Relaxed crystal structures

KSr3Ir2Ta2O12 (P42/n), relaxed in r2SCAN:
{"group": "P4_2/n", "origin": 2, "cell": {"a": 7.945, "c": 7.96}, "sites": [["K", "2a", 0.25, 0.25, 0.25], ["Sr", "2b", 0.25, 0.25, 0.75], ["Sr", "4e", 0.75, 0.25, 0.2482], ["Ta", "4c", 0, 0, 0], ["Ir", "4d", 0, 0, 0.5], ["O", "8g", 0.2475, 0.0105, -0.0061], ["O", "8g", -0.0188, 0.2478, -0.0033], ["O", "8g", -0.003, -0.0042, 0.2476]]}

SrLa3Al2Ir2O12 (R-3), relaxed in r2SCAN:
{"group": "R-3", "cell": {"a": 11.076, "c": 13.199}, "sites": [["Sr", "6c", 0, 0, 0.2507], ["La", "18f", 0.3327, 0.1662, 0.4168], ["Al", "3a", 0, 0, 0], ["Al", "9e", 0.5, 0, 0], ["Ir", "3b", 0, 0, 0.5], ["Ir", "9d", 0.5, 0, 0.5], ["O", "18f", 0.162, 0.1109, 0.0794], ["O", "18f", 0.6622, 0.1055, 0.079], ["O", "18f", 0.1568, 0.6094, 0.0839], ["O", "18f", 0.6576, 0.6082, 0.084]]}

Sr8HfIr4Ta3O24 (P-1), relaxed in r2SCAN:
{"group": "P-1", "cell": {"a": 7.983, "b": 7.981, "c": 7.972, "alpha": 89.89, "beta": 89.9, "gamma": 90.37}, "sites": [["Hf", "1a", 0, 0, 0], ["Ta", "1e", 0.5, 0.5, 0], ["Ta", "1f", 0.5, 0, 0.5], ["Ta", "1g", 0, 0.5, 0.5], ["Ir", "1d", 0.5, 0, 0], ["Ir", "1c", 0, 0.5, 0], ["Ir", "1b", 0, 0, 0.5], ["Ir", "1h", 0.5, 0.5, 0.5], ["Sr", "2i", 0.2585, 0.7555, 0.2485], ["Sr", "2i", 0.7594, 0.2572, 0.2485], ["Sr", "2i", 0.2556, 0.2566, 0.2513], ["Sr", "2i", 0.7573, 0.7607, 0.2492], ["O", "2i", 0.973, 0.7476, 0.9692], ["O", "2i", 0.4759, 0.2537, 0.976], ["O", "2i", 0.2536, 0.9804, 0.5267], ["O", "2i", 0.7545, 0.4804, 0.5238], ["O", "2i", 0.2523, 0.9742, 0.9701], ["O", "2i", 0.7461, 0.4768, 0.9777], ["O", "2i", 0.4815, 0.2452, 0.5242], ["O", "2i", 0.9819, 0.7461, 0.5273], ["O", "2i", 0.4723, 0.0209, 0.2538], ["O", "2i", 0.9757, 0.5251, 0.2538], ["O", "2i", 0.0257, 0.9672, 0.2524], ["O", "2i", 0.5198, 0.4742, 0.2453]]}

KSr7Ir4Ta4O24 (P1), relaxed in r2SCAN:
{"group": "P1", "cell": {"a": 7.957, "b": 7.965, "c": 7.947, "alpha": 90, "beta": 90, "gamma": 90.33}, "sites": [["Ta", "1a", 0, 0, 0], ["Ta", "1a", 0.4973, 0.4968, 0.0004], ["Ta", "1a", 0.4981, 0, 0.497], ["Ta", "1a", 0.0007, 0.4967, 0.4974], ["Ir", "1a", 0.4992, -0.0018, -0.0016], ["Ir", "1a", -0.0012, 0.4987, -0.0015], ["Ir", "1a", -0.0011, -0.002, 0.4989], ["Ir", "1a", 0.4993, 0.4987, 0.4991], ["K", "1a", 0.2507, 0.2512, 0.2492], ["Sr", "1a", 0.2529, 0.7522, 0.2482], ["Sr", "1a", 0.7533, 0.2508, 0.2481], ["Sr", "1a", 0.75, 0.7535, 0.2496], ["Sr", "1a", 0.7473, 0.2448, 0.7491], ["Sr", "1a", 0.2445, 0.7444, 0.7492], ["Sr", "1a", 0.7463, 0.7433, 0.7483], ["Sr", "1a", 0.2469, 0.2446, 0.7478], ["O", "1a", 0.9865, 0.7516, 0.9808], ["O", "1a", 0.0037, 0.2449, 0.0088], ["O", "1a", 0.4904, 0.2519, 0.9746], ["O", "1a", 0.5129, 0.7455, 0.018], ["O", "1a", 0.2527, 0.9825, 0.5232], ["O", "1a", 0.7465, 0.0117, 0.4771], ["O", "1a", 0.7522, 0.486, 0.5254], ["O", "1a", 0.2453, 0.518, 0.4794], ["O", "1a", 0.2453, 0.9853, 0.9736], ["O", "1a", 0.7517, 0.0085, 0.021], ["O", "1a", 0.7456, 0.4874, 0.9716], ["O", "1a", 0.2528, 0.5161, 0.0186], ["O", "1a", 0.4913, 0.2448, 0.5227], ["O", "1a", 0.5123, 0.7514, 0.4805], ["O", "1a", 0.9848, 0.7451, 0.5154], ["O", "1a", 0.0052, 0.2519, 0.4897], ["O", "1a", 0.4839, 0.0093, 0.2524], ["O", "1a", 0.5225, 0.9791, 0.7452], ["O", "1a", 0.9707, 0.5148, 0.2525], ["O", "1a", 0.0251, 0.4846, 0.746], ["O", "1a", 0.0153, 0.9762, 0.2451], ["O", "1a", 0.9771, 0.0139, 0.7517], ["O", "1a", 0.5285, 0.4833, 0.245], ["O", "1a", 0.4753, 0.5195, 0.752]]}

KSr3Ir2Ta2O12 (P42/n), relaxed in PBEsol:
{"group": "P4_2/n", "origin": 2, "cell": {"a": 7.909, "c": 7.924}, "sites": [["K", "2a", 0.25, 0.25, 0.25], ["Sr", "2b", 0.25, 0.25, 0.75], ["Sr", "4e", 0.75, 0.25, 0.2473], ["Ta", "4c", 0, 0, 0], ["Ir", "4d", 0, 0, 0.5], ["O", "8g", 0.2482, 0.0135, -0.0072], ["O", "8g", -0.0218, 0.2486, -0.0038], ["O", "8g", -0.002, -0.0035, 0.2485]]}

KBa3Ir2Ta2O12 (Pn-3m), relaxed in PBEsol:
{"group": "Pn-3m", "origin": 2, "cell": {"a": 8.011}, "sites": [["K", "2a", 0.25, 0.25, 0.25], ["Ba", "6d", 0.25, 0.75, 0.75], ["Ta", "4b", 0, 0, 0], ["Ir", "4c", 0.5, 0.5, 0.5], ["O", "24k", -0.0018, -0.0018, 0.2478]]}

KBa3Sr4Ir4Ta4O24 (P-43m), relaxed in r2SCAN:
{"group": "P-43m", "cell": {"a": 8.019}, "sites": [["K", "1a", 0, 0, 0], ["Sr", "1b", 0.5, 0.5, 0.5], ["Sr", "3c", 0, 0.5, 0.5], ["Ba", "3d", 0.5, 0, 0], ["Ta", "4e", 0.2505, 0.2505, 0.2505], ["Ir", "4e", 0.7497, 0.7497, 0.7497], ["O", "12i", 0.2564, 0.2564, 0.005], ["O", "12i", 0.2541, 0.2541, 0.498]]}

Ca2IrTaO6 (P21/c), relaxed in PBEsol:
{"group": "P2_1/n", "cell": {"a": 5.397, "b": 5.589, "c": 7.723, "beta": 91.1}, "sites": [["Ca", "4e", 0.5158, 0.5554, 0.2469], ["Ta", "2c", 0, 0.5, 0], ["Ir", "2b", 0.5, 0, 0], ["O", "4e", 0.1969, 0.2101, -0.0513], ["O", "4e", 0.2968, 0.6984, -0.0446], ["O", "4e", 0.4032, -0.0304, 0.2526]]}

Ti2IrO6 (P42/mnm), relaxed in PBEsol:
{"group": "P4_2/mnm", "cell": {"a": 4.624, "c": 8.795}, "sites": [["Ir", "2a", 0, 0, 0], ["Ti", "4e", 0, 0, 0.3295], ["O", "4f", 0.3023, 0.3023, 0], ["O", "8j", 0.2977, 0.2977, 0.332]]}

KBa3Sr4Ir4Ta4O24 (P-42m), relaxed in r2SCAN:
{"group": "P-42m", "cell": {"a": 8.02, "c": 8.011}, "sites": [["K", "1a", 0, 0, 0], ["Ba", "1d", 0.5, 0.5, 0], ["Ba", "2e", 0.5, 0, 0], ["Sr", "1b", 0.5, 0.5, 0.5], ["Sr", "1c", 0, 0, 0.5], ["Sr", "2f", 0.5, 0, 0.5], ["Ta", "4n", 0.2473, 0.2473, 0.2532], ["Ir", "4n", 0.7501, 0.7501, 0.7493], ["O", "4n", 0.2506, 0.2506, 0.0069], ["O", "4n", 0.2513, 0.2513, 0.4996], ["O", "8o", 0.003, 0.2519, 0.2613], ["O", "8o", 0.4962, 0.25, 0.2571]]}

KBa3Sr4Ir4Ta4O24 (P-3m1), relaxed in r2SCAN:
{"group": "P-3m1", "cell": {"a": 5.676, "c": 19.064}, "sites": [["K", "1a", 0, 0, 0], ["Ba", "1b", 0, 0, 0.5], ["Ba", "2d", "1/3", "2/3", 0.2459], ["Sr", "2d", "1/3", "2/3", 0.6497], ["Sr", "2d", "1/3", "2/3", 0.8664], ["Ir", "2c", 0, 0, 0.1789], ["Ir", "2c", 0, 0, 0.319], ["Ta", "2d", "1/3", "2/3", 0.0603], ["Ta", "2d", "1/3", "2/3", 0.4373], ["O", "3e", 0.5, 0, 0], ["O", "3f", 0.5, 0, 0.5], ["O", "6i", 0.1586, 0.8414, 0.7508], ["O", "6i", 0.17, 0.83, 0.3801], ["O", "6i", 0.1709, 0.8291, 0.1199]]}
